Relaxed structures from a DFT study of these cases:
- an O vacancy with added N near the interface of amorphous Al2O3 on amorphous InGaZn4O7
- an O vacancy near the interface of amorphous Al2O3 on amorphous InGaZn4O7

They can include metastable forms and reference structures, such as a clean host or a free molecule. Learned potentials proposed many of the starting structures, and made any amorphous part.

A periodic cell (Al52Ga11In11NO154Zn44, charge +2, net moment 1 μB), relaxed in HSE06:
273
Lattice="11 0 0 0 11 0 0 0 25.5228" pbc="T T T"
O 2.209 0.267 0.075
Zn 0.354 0.96 0.089
Al 3.594 1.33 0.061
Al 0.104 4.401 0.128
O 5.514 3.75 0.195
O 8.607 7.965 0.252
Zn 3.56 4.11 0.376
Ga 6.655 0.608 0.488
Zn 10.557 8.056 0.485
Zn 5.199 8.817 0.47
O 6.987 9.83 0.598
In 7.745 5.971 0.704
O 3.286 8.766 0.693
O 3.185 5.739 1.263
Zn 8.709 2.321 1.432
O 6.129 7.302 1.477
O 3.917 1.955 1.693
O 10.455 1.512 1.849
O 0.351 4.388 1.869
O 0.794 7.65 2.004
O 6.913 1.415 2.114
O 7.858 4.02 2.068
In 7.793 8.575 2.173
In 5.813 3.242 2.288
Zn 1.51 5.848 2.37
Zn 4.575 6.587 2.38
Zn 2.372 8.853 2.503
O 8.726 6.658 2.632
Zn 10.787 10.916 2.863
Ga 3.07 0.958 3.041
Zn 0.432 2.832 3.039
O 9.567 9.409 3.021
O 1.736 10.637 3.043
O 4.893 4.908 3.301
Zn 10.479 7.676 3.516
O 3.818 7.949 3.586
In 8.867 4.861 3.718
O 7.015 9.703 3.729
O 4.449 0.024 3.803
Zn 6.35 0.674 3.849
O 2.199 2.414 3.844
O 5.538 2.542 4.325
O 1.978 5.508 4.338
Zn 5.284 9.001 4.429
O 10.248 3.432 4.606
In 3.417 3.897 4.588
Ga 8.714 10.068 4.683
O 10.34 0.177 4.833
O 0.916 8.338 4.841
Zn 5.731 5.769 4.863
Zn 2.632 7.335 5.046
O 9.927 6.303 5.072
Zn 1.07 10.272 5.226
O 7.533 5.007 5.331
O 7.732 0.529 5.46
O 6.375 7.41 5.537
Zn 4.275 0.494 5.691
In 0.437 4.882 5.676
Zn 9.624 1.685 5.845
Ga 8.13 6.899 5.94
O 8.94 8.669 5.851
In 6.331 3.233 6.137
O 4.605 4.656 6.073
O 2.443 0.239 6.199
O 5.098 9.77 6.197
O 1.807 3.617 6.65
In 10.767 7.938 6.603
O 3.279 7.741 6.817
Zn 6.623 10.815 6.945
O 5.364 1.475 7.01
Zn 1.571 1.683 7.019
O 8.112 2.342 6.981
Zn 5.364 8.161 7.24
O 0.593 6.164 7.407
O 0.774 9.508 7.42
Zn 2.819 9.598 7.441
O 10.722 1.535 7.582
O 8.746 6.899 7.745
Zn 4.733 5.131 7.969
O 6.334 4.044 8.124
Zn 2.368 6.802 8.212
O 6.766 9.617 8.444
Ga 2.022 3.862 8.503
O 5.641 6.755 8.518
Zn 4.251 1.184 8.581
Zn 0.062 10.828 8.614
Zn 9.958 2.833 8.766
Zn 7.369 5.639 8.825
O 2.577 2.137 8.864
Zn 7.017 2.419 8.851
Zn 10.271 5.725 8.94
O 3.866 10.306 8.925
O 3.163 5.14 9.098
In 8.351 8.517 9.152
O 8.84 4.4 9.279
O 0.471 4.024 9.453
O 9.529 10.137 9.668
O 2.351 7.765 9.82
O 5.712 1.411 9.921
O 8.589 2.023 10.045
Zn 5.71 10.227 10.092
O 1.191 10.986 10.22
O 10.458 7.122 10.255
O 7.561 7.063 10.397
Zn 5.552 7.268 10.391
In 2.865 9.615 10.686
Ga 8.58 0.353 10.817
In 2.163 1.699 10.966
Ga 1.101 7.274 11.04
Ga 8.433 3.662 11.116
Zn 3.488 5.105 11.232
O 4.773 8.829 11.233
O 6.615 3.885 11.307
Ga 5.409 2.459 11.394
Zn 0.436 4.414 11.43
Zn 10.819 10.001 11.39
O 7.197 10.359 11.354
O 3.714 3.179 11.471
Zn 8.995 6.961 11.729
O 3.497 0.318 11.806
O 9.604 4.924 11.815
O 4.965 6.136 11.931
O 1.728 5.787 12.032
O 1.21 8.822 12.022
O 9.812 0.442 12.149
O 0.741 2.652 12.146
O 9.409 8.658 12.636
Zn 6.479 5.286 12.762
O 8.453 2.618 12.864
Zn 4.743 7.84 12.976
Zn 7.747 9.577 13.036
O 5.638 1.624 13.121
Ga 10.195 1.983 13.125
Al 4.125 0.523 13.413
O 8.003 6.232 13.595
Zn 0.026 8.571 13.671
Zn 9.666 5.281 13.781
O 3.014 7.531 13.864
Al 2.013 6.074 14.013
Ga 7.118 2.412 14.11
Zn 1.58 2.672 14.136
Zn 4.317 3.248 14.072
O 6.339 8.31 14.123
O 2.737 4.433 14.206
O 0.223 6.657 14.206
O 3.201 1.656 14.28
O 6.194 4.062 14.323
O 4.228 9.979 14.336
O 0.202 1.236 14.411
O 10.515 3.713 14.363
O 7.204 10.621 14.62
O 1.235 9.606 14.832
Al 2.857 8.909 14.933
Al 7.577 7.299 14.965
Al 5.782 9.747 15.266
Al 0.364 10.982 15.54
O 7.78 1.878 15.767
O 9.043 7.823 15.831
Al 8.117 0.173 15.986
Al 5.895 4.761 16.046
O 4.36 5.696 15.996
O 1.817 6.002 15.968
Al 0.176 6.697 16.031
O 9.709 10.422 15.964
O 4.595 3.242 16.145
Al 10.743 3.767 16.081
Al 2.961 4.448 16.109
O 1.486 3.26 16.222
O 6.86 6.351 16.248
O 5.314 0.149 16.566
O 10.077 5.41 16.55
O 3.184 8.384 16.575
O 6.336 8.887 16.728
O 0.932 0.508 17.036
O 7.374 4.137 16.98
Al 9.732 8.957 16.956
Al 4.839 1.78 17.098
O 0.323 8.165 17.06
O 9.844 2.861 17.22
Al 3.519 6.495 17.389
Al 1.614 1.984 17.468
Al 7.95 2.531 17.524
Al 8.501 5.391 17.494
O 7.714 0.005 17.73
Al 6.408 7.456 17.806
Al 1.915 8.618 17.8
O 3.279 1.553 17.936
O 3.08 4.721 17.896
Al 6.06 10.229 17.989
O 6.137 2.341 18.225
O 5.018 6.557 18.44
O 7.764 6.606 18.58
O 2.43 7.184 18.624
O 9.472 9.426 18.655
O 2.206 9.998 18.808
O 1.085 2.931 18.859
O 8.797 1.895 19.077
Al 10.189 3.083 19.057
O 9.158 4.582 19.062
O 5.946 8.809 19.128
Al 8.917 0.131 19.215
Al 3.306 0.314 19.198
O 5.061 0.127 19.313
Al 2.451 4.115 19.375
Al 5.681 3.135 19.711
Al 9.992 8.503 20.048
O 6.418 4.712 20.053
O 1.197 5.258 20.064
Al 8.183 5.627 20.124
Al 5.205 5.981 20.094
O 0.717 8.367 20.142
O 3.873 3.15 20.165
O 10.682 0.221 20.252
Al 2.034 6.936 20.325
Al 1.187 10.102 20.383
O 9.336 6.993 20.464
O 7.718 10.855 20.539
Al 4.991 8.674 20.623
O 3.591 5.656 20.661
O 2.469 0.364 20.752
Al 6.066 0.374 20.824
O 10.59 3.037 20.887
O 3.254 8.329 21.037
O 5.868 2.097 21.14
O 5.734 7.187 21.323
Al 0.572 4.387 21.422
Al 10.741 1.438 21.597
O 9.442 9.223 21.602
O 5.278 10.035 21.679
Al 4.274 2.629 21.885
O 8.208 5.623 21.987
O 2.147 3.88 22.249
O 1.809 6.561 22.22
Al 8.942 7.356 22.155
Al 8.377 10.567 22.197
O 0.997 9.953 22.312
Al 3.309 5.34 22.399
Al 2.366 0.253 22.524
O 9.232 1.191 22.479
O 3.94 1.136 22.787
O 1.105 1.542 22.808
O 10.642 4.925 22.797
Al 2.774 8.109 22.759
O 4.686 4.113 22.863
O 6.841 0.397 23.021
O 7.609 7.936 23.103
Al 5.933 7.258 23.188
O 10.383 7.573 23.193
Al 8.91 4.719 23.285
Al 10.582 9.354 23.305
O 4.04 6.812 23.39
Al 5.077 10.6 23.402
O 7.592 3.474 23.527
O 3.21 9.809 23.513
Al 7.944 1.727 23.565
Al 0.602 6.333 23.646
Al 1.56 3.093 23.799
O 8.955 10.018 23.852
Al 6.013 4.252 24.087
O 5.727 8.915 24.11
O 6.426 5.925 24.33
O 1.739 7.824 24.304
O 1.57 4.95 24.569
Al 7.713 8.979 24.573
O 2.979 2.726 24.77
O 0.18 2.786 24.927
Al 2.119 9.556 25.044
O 0.277 9.731 25.031
O 5.044 0.441 25.1
N 9.347 5.133 25.094
O 8.075 1.51 25.283
O 10.509 6.092 25.26
Zn 3.093 6.844 25.263
